Relaxed structures: Ge0.875Sn0.125/Si0.4375Ge0.5625 on Ge0.875Sn0.125(001)

Each layer is strained to the substrate's lattice, and an alloy is one quasirandom cell.

Bulk Si0.4375Ge0.5625, strained in its (001) plane (18 Ge and 14 Si atoms), relaxed in r2SCAN+rVV10:
32
Lattice="8.1473 0 0 0 8.1473 0 0 0 10.7792" pbc="T T T"
Ge -0.001 4.057 0.646
Si 8.116 0.014 0.673
Ge 4.074 4.092 0.674
Ge 4.105 8.13 0.702
Ge 2.001 8.124 2.026
Si 6.146 8.125 2.026
Ge 2.023 4.097 2.056
Ge 6.124 4.098 2.055
Ge 2.029 2.027 3.427
Ge 6.119 1.997 3.399
Si 1.999 6.12 3.393
Si 6.15 6.15 3.366
Si 4.082 2.024 4.736
Ge 4.082 6.125 4.675
Si 8.141 6.146 4.704
Si 8.14 2.004 4.762
Ge 8.116 4.089 6.035
Ge 4.073 0.016 6.092
Ge 4.105 4.059 6.063
Si -0.001 8.133 6.064
Ge 2.024 4.097 7.422
Si 6.123 4.096 7.418
Si 2.003 8.124 7.396
Si 6.144 8.123 7.393
Ge 6.15 2.028 8.731
Si 2.028 6.149 8.73
Si 6.119 6.117 8.7
Ge 1.997 1.997 8.763
Ge 4.082 6.124 10.04
Ge 4.083 2.024 10.104
Si 8.138 2.002 10.129
Ge 8.139 6.145 10.069

A superlattice of the two layers (70 Ge, 21 Si and 5 Sn atoms), relaxed in r2SCAN:
96
Lattice="8.1473 0 0 0 8.1473 0 0 0 33.4804" pbc="T T T"
Ge 4.096 4.056 0.732
Ge 8.126 4.107 0.692
Ge 8.143 8.112 0.72
Ge 4.082 0.019 0.773
Ge 2.02 4.099 2.073
Ge 2.019 8.12 2.138
Ge 6.13 4.087 2.155
Ge 6.134 8.129 2.164
Ge 1.946 2.065 3.434
Ge 6.205 2.035 3.532
Ge 2.047 6.078 3.551
Ge 6.104 6.105 3.601
Ge 0.051 2.056 4.966
Sn 4.028 2.051 4.965
Ge 0.025 6.088 4.962
Ge 4.051 6.081 5.018
Ge 0.104 8.136 6.325
Ge 0.025 4.084 6.412
Ge 3.952 8.069 6.439
Ge 4.056 4.133 6.525
Sn 6.136 0.052 7.824
Ge 6.147 4.04 7.835
Ge 2.006 4.104 7.913
Ge 1.993 8.11 7.903
Ge 1.953 2.035 9.268
Ge 6.205 2.136 9.343
Ge 2.013 6.105 9.388
Sn 6.11 6.033 9.477
Ge 0.027 2.06 10.804
Sn 4.057 2.059 10.815
Ge 0.105 6.096 10.905
Ge 3.951 6.088 10.926
Ge 0.023 0.006 12.235
Ge 0.051 4.073 12.277
Ge 4.05 8.085 12.338
Ge 4.023 4.135 12.396
Ge 6.15 4.103 13.68
Ge 2.003 8.145 13.715
Ge 6.142 8.117 13.665
Ge 1.995 4.077 13.784
Ge 6.197 2.031 15.029
Ge 1.945 2.015 15.115
Ge 6.141 6.116 15.13
Ge 2.006 6.133 15.165
Ge 4.084 6.12 16.53
Sn 4.094 2.031 16.558
Ge 8.121 1.995 16.559
Ge 8.136 6.147 16.584
Ge 8.138 4.071 17.935
Ge 4.08 4.175 18.022
Ge 4.11 8.048 18.038
Si 8.111 8.144 17.965
Ge 1.991 8.109 19.341
Si 6.155 8.105 19.347
Ge 2.01 4.112 19.37
Ge 6.136 4.116 19.381
Ge 2.032 2.028 20.734
Ge 6.119 1.995 20.708
Si 1.981 6.12 20.728
Si 6.171 6.151 20.71
Ge 4.081 6.126 21.998
Si 4.083 2.024 22.053
Si 8.141 2.003 22.078
Si 8.144 6.147 22.056
Ge 4.074 0.019 23.417
Ge 4.106 4.057 23.388
Ge 8.117 4.082 23.371
Si 0.002 8.14 23.398
Si 6.123 4.093 24.75
Si 2.004 8.128 24.729
Si 6.145 8.126 24.724
Ge 2.027 4.094 24.756
Si 6.121 6.118 26.033
Ge 2 1.995 26.103
Ge 6.15 2.027 26.071
Si 2.029 6.15 26.062
Ge 4.083 2.022 27.444
Ge 4.083 6.128 27.377
Ge 8.141 6.145 27.409
Si 8.14 2.001 27.471
Si 8.118 0.014 28.8
Ge 0.003 4.056 28.774
Ge 4.074 4.091 28.788
Ge 4.107 8.131 28.827
Ge 2.034 4.097 30.183
Ge 6.118 4.097 30.174
Ge 2.003 8.123 30.16
Si 6.147 8.125 30.157
Ge 6.118 2.001 31.532
Si 2.009 6.117 31.525
Si 6.144 6.145 31.489
Ge 2.035 2.029 31.566
Ge 4.089 6.127 32.829
Si 8.137 6.118 32.807
Si 4.087 2.022 32.886
Si 8.139 2.029 32.894
